Relaxed structures from a DFT study of a free-standing 0.81 nm diameter [110] nanowire of NiSi2 (Fm-3m); 15 atoms per repeat

They can include metastable forms, forms that only their symmetry keeps from distorting, and reference structures, such as a clean host or a free molecule. Many lattices were held, and may come from another functional.

A wire (5 Ni and 10 Si atoms), relaxed in PBEsol:
15
Lattice="3.8064 0 0 0 18.1 0 0 -9.05 15.6751" pbc="T F F"
Si 0 4.653 4.434
Si 1.903 3.539 5.635
Si 0 6.649 5.872
Ni 1.903 1.499 6.596
Ni 1.903 7.612 6.605
Ni 0 4.493 6.798
Si 0 2.301 7.412
Si 1.903 5.551 7.453
Si 1.903 7.774 8.849
Si 1.903 1.355 8.865
Si 0 4.433 9.077
Ni 0 2.278 9.712
Ni 1.903 5.55 9.749
Si 0 6.85 10.045
Si 1.903 3.339 10.462

A wire (5 Ni and 10 Si atoms, spin-polarized), relaxed in r2SCAN:
15
Lattice="3.8064 0 0 0 18.1 0 0 -9.05 15.6751" pbc="T F F"
Si 0 4.623 4.434
Si 1.903 3.523 5.677
Si 0 6.628 5.855
Ni 1.903 1.455 6.588
Ni 1.903 7.601 6.606
Ni 0 4.488 6.806
Si 0 2.271 7.37
Si 1.903 5.55 7.451
Si 1.903 1.379 8.857
Si 1.903 7.756 8.864
Si 0 4.482 9.082
Ni 0 2.318 9.677
Ni 1.903 5.572 9.75
Si 0 6.875 10.116
Si 1.903 3.353 10.429
